Relaxed point defects in MgHgSn2As4 (I-4)

Each is one defect in a periodic cell, named by the atoms that it adds and removes. Nearby atoms may have rearranged, and its site needn't be the most stable one. Unless it was free, the lattice is the bulk crystal's, which may come from another functional.

Zn in place of one Sn atom (As64Hg16Mg16Sn31Zn, charge -2), relaxed in r2SCAN+rVV10:
128
Lattice="0 -12.1908 -11.9211 -12.1908 0 -11.9211 12.1908 0 -11.9211" pbc="T T T"
Hg 0.002 -9.143 -32.649
As 1.569 -10.703 -31.227
Sn -0.047 -12.174 -29.765
Sn 6.07 -12.159 -29.77
Mg -3.028 -9.19 -29.766
Mg 3.039 -9.103 -29.766
Sn 0.052 -6.115 -29.765
As 4.521 -10.673 -28.273
As -1.403 -10.54 -28.308
As 1.415 -7.748 -28.311
Hg -2.955 -12.056 -26.895
Zn 0.01 -9.147 -26.908
Hg 2.955 -6.222 -26.896
Hg -9.134 -12.187 -26.777
Sn -6.059 -9.153 -26.841
Hg 2.887 -12.113 -26.598
Hg -2.89 -6.165 -26.596
As -1.335 -7.803 -25.359
As -4.573 -10.663 -25.306
As 7.581 -10.632 -25.314
As 1.342 -10.481 -25.346
As 4.576 -7.618 -25.309
As 1.51 -4.585 -25.334
Mg 0.051 -12.163 -23.897
Sn 3.011 -9.169 -23.877
Sn -2.998 -9.115 -23.882
Mg -0.039 -6.134 -23.898
Mg -6.079 -12.189 -23.848
Sn -9.136 -9.137 -23.831
Sn 9.145 -9.147 -23.83
Mg 6.089 -6.101 -23.848
Sn 3.034 -3.066 -23.847
As -7.609 -10.681 -22.369
As -1.524 -10.703 -22.396
As 4.564 -10.677 -22.392
As 10.682 -10.672 -22.357
As -4.551 -7.612 -22.394
As 1.534 -7.586 -22.389
As 7.618 -7.607 -22.366
As -1.515 -4.595 -22.389
As 4.576 -4.579 -22.363
As 1.524 -1.516 -22.369
Sn -9.15 -12.181 -20.881
Sn -3.045 -12.186 -20.879
Sn 3.049 -12.184 -20.894
Hg -0.001 -9.143 -20.872
Sn -3.043 -6.098 -20.896
Sn 3.05 -6.094 -20.877
Hg 6.079 -9.164 -20.817
Hg -6.076 -9.116 -20.821
Hg -6.095 -3.045 -20.816
Hg -0.021 -3.049 -20.805
Hg 6.095 -3.043 -20.783
As 1.551 -10.68 -19.357
As -1.548 -7.604 -19.357
As -4.529 -4.591 -19.354
As -4.545 -10.687 -19.341
As 7.649 -10.69 -19.349
As -7.644 -7.595 -19.348
As 4.548 -7.595 -19.337
As 10.624 -7.584 -19.307
As 1.56 -4.583 -19.34
As 7.659 -4.603 -19.336
As -1.566 -1.506 -19.348
As 4.534 -1.487 -19.333
Mg -3.041 -9.142 -17.888
Mg 3.051 -9.15 -17.887
Sn -6.094 -6.082 -17.879
Sn 0 -6.094 -17.879
Mg -9.126 -3.06 -17.877
Mg 9.162 -3.069 -17.866
Mg -3.055 -3.042 -17.879
Mg 3.039 -3.032 -17.865
Sn -6.088 -0.015 -17.879
Sn 6.131 -6.126 -17.848
As -1.523 -10.66 -16.406
As 4.585 -10.651 -16.412
As -4.576 -7.639 -16.415
As 1.532 -7.628 -16.408
As 7.68 -7.615 -16.355
As -7.622 -4.573 -16.387
As -1.52 -4.555 -16.406
As 4.583 -4.561 -16.424
As 10.67 -4.589 -16.395
As -4.557 -1.524 -16.389
As 1.529 -1.509 -16.396
As 7.618 -1.536 -16.426
Sn -6.127 -9.129 -14.92
Sn 0.002 -9.141 -14.924
Hg -3.059 -6.094 -14.857
Sn -12.185 -3.07 -14.924
Sn -6.092 -3.045 -14.923
Sn 0 -3.024 -14.923
Sn 6.098 -3.045 -14.927
Hg 3.058 -6.076 -14.836
Hg 9.134 -0.015 -14.835
As 1.494 -10.642 -13.381
As 4.615 -7.65 -13.396
As -1.492 -7.64 -13.385
As 7.604 -4.556 -13.412
As -4.601 -4.542 -13.373
As 1.485 -4.541 -13.381
As 10.71 -1.554 -13.385
As -7.587 -1.549 -13.376
As -1.506 -1.508 -13.415
As 4.587 -1.536 -13.415
Mg 0.012 -6.101 -11.919
Mg 6.117 -6.096 -11.942
Sn 9.138 -3.055 -11.921
Sn -3.024 -3.029 -11.925
Sn 3.062 -3.041 -11.919
Mg 6.082 -0.004 -11.943
Mg 12.189 -0.001 -11.92
As 4.584 -4.594 -10.466
As 1.525 -1.505 -10.462
As 7.615 -1.504 -10.467
As 1.519 -7.617 -10.432
As -1.514 -4.582 -10.449
As -4.566 -1.517 -10.44
Sn -3.037 -6.101 -8.959
Sn 3.055 -6.09 -8.966
Sn 9.141 -0.002 -8.969
Hg 0.022 -3.045 -8.88
As 1.569 -4.589 -7.425
As -1.559 -1.508 -7.418
As 4.532 -1.503 -7.43
Sn 0.007 -0.002 -5.958
As 1.528 -1.542 -4.487

Zn in place of one Sn atom (As64Hg16Mg16Sn31Zn), relaxed in r2SCAN+rVV10:
128
Lattice="0 -12.1908 -11.9211 -12.1908 0 -11.9211 12.1908 0 -11.9211" pbc="T T T"
Hg -0.009 -9.135 -32.75
As 1.543 -10.701 -31.285
Sn -0.097 -12.167 -29.871
Sn 6.05 -12.179 -29.771
As -1.527 -10.629 -28.408
As 1.527 -7.647 -28.421
As 4.514 -10.594 -28.323
Zn 0.001 -9.133 -27.39
Hg -3.012 -12.132 -26.869
Hg 2.994 -6.146 -26.869
Hg -9.126 -12.183 -26.78
Hg 9.12 -12.175 -26.791
Sn -6.062 -9.166 -26.78
Sn 6.041 -9.117 -26.784
As -4.54 -10.668 -25.278
As 7.575 -10.632 -25.303
As 4.523 -7.617 -25.279
As 1.515 -4.582 -25.31
As 0.884 -10.06 -25.225
As -0.879 -8.239 -25.223
Mg -0.032 -12.116 -23.885
Mg 0.032 -6.179 -23.881
Mg 6.068 -6.097 -23.854
Mg 6.081 -12.133 -23.818
Sn -2.882 -9.233 -23.819
Sn 2.874 -9.054 -23.813
Mg -6.085 -6.152 -23.82
Sn 3.056 -3.061 -23.845
Sn -3.034 -3.036 -23.84
As -7.625 -10.698 -22.386
As 10.653 -10.679 -22.378
As 4.465 -10.632 -22.434
As -4.471 -7.654 -22.437
As 7.611 -7.582 -22.379
As -1.517 -4.649 -22.443
As 4.572 -4.587 -22.352
As 1.526 -1.519 -22.392
As -1.525 -10.788 -22.231
As 1.513 -7.509 -22.216
Sn 3.032 -12.173 -20.89
Hg -6.047 -9.149 -20.902
Hg 6.037 -9.133 -20.891
Sn -3.039 -6.112 -20.894
Hg -0.011 -3.091 -20.892
Hg -0.011 -9.154 -20.782
Sn 3.078 -6.035 -20.778
Hg 6.075 -3.05 -20.807
Hg -6.098 -3.045 -20.813
As 7.59 -10.675 -19.414
As -7.594 -7.604 -19.417
As 10.632 -7.57 -19.362
As -4.533 -4.603 -19.365
As -1.572 -1.55 -19.422
As -4.578 -10.685 -19.311
As 1.561 -10.695 -19.316
As -1.572 -7.594 -19.318
As 4.562 -7.603 -19.308
As 7.65 -4.587 -19.327
As 1.526 -4.547 -19.301
As 4.516 -1.505 -19.329
Mg 9.158 -9.197 -17.965
Mg -9.152 -9.09 -17.965
Sn -12.102 -6.106 -17.954
Sn 6.095 -12.188 -17.893
Mg 3.06 -9.152 -17.858
Mg -3.07 -9.142 -17.861
Sn -6.1 -6.096 -17.891
Sn -0.018 -6.084 -17.856
Mg -3.053 -3.047 -17.902
Sn 6.121 -6.104 -17.85
Mg 9.147 -3.068 -17.843
Mg 3.033 -3.032 -17.844
As -1.528 -10.655 -16.409
As 4.608 -10.642 -16.389
As -4.618 -7.65 -16.393
As 7.66 -7.696 -16.408
As 1.51 -7.642 -16.412
As -7.625 -4.562 -16.424
As -1.559 -4.561 -16.395
As 4.58 -4.563 -16.391
As 10.789 -4.543 -16.441
As 1.388 -1.557 -16.449
As -4.569 -1.533 -16.429
As 7.591 -1.54 -16.4
Hg 8.994 -5.846 -15.124
Hg 3.165 -0.253 -15.122
Sn -0.012 -9.144 -14.912
Hg -3.093 -6.105 -14.857
Hg 3.031 -6.113 -14.863
Sn -0.062 -3.058 -14.88
Sn -12.145 -3.031 -14.88
Sn -6.1 -3.043 -14.948
Sn 6.08 -3.046 -14.892
As 1.49 -10.647 -13.389
As -1.504 -7.629 -13.392
As 4.6 -7.641 -13.385
As 1.486 -4.555 -13.396
As -4.631 -4.542 -13.389
As -7.578 -1.551 -13.39
As -1.533 -1.512 -13.386
As 10.689 -1.528 -13.401
As 7.575 -4.556 -13.342
As 4.595 -1.53 -13.34
Mg -0.004 -12.186 -11.924
Sn -3.054 -9.129 -11.916
Sn 3.041 -9.145 -11.915
Mg -0.004 -6.098 -11.924
Sn 3.023 -3.054 -11.91
Sn -3.074 -3.034 -11.923
Mg -6.082 -0.003 -11.929
As 1.529 -7.595 -10.452
As -1.54 -4.575 -10.477
As 4.588 -4.579 -10.472
As 7.599 -1.513 -10.473
As 1.51 -1.445 -10.513
As -4.595 -1.519 -10.424
Sn -3.051 -6.073 -8.964
Sn 3.067 -6.084 -8.977
Hg -0.01 -3.002 -8.98
Sn -9.156 -0.008 -8.967
Sn 9.116 -0.003 -8.981
Sn -3.095 -0.058 -8.866
As 1.562 -4.533 -7.507
As -1.546 -1.55 -7.386
As 4.526 -1.492 -7.442
Mg 3.055 -3.052 -5.982
Sn 0.001 -0.015 -5.939
As 1.547 -1.539 -4.483
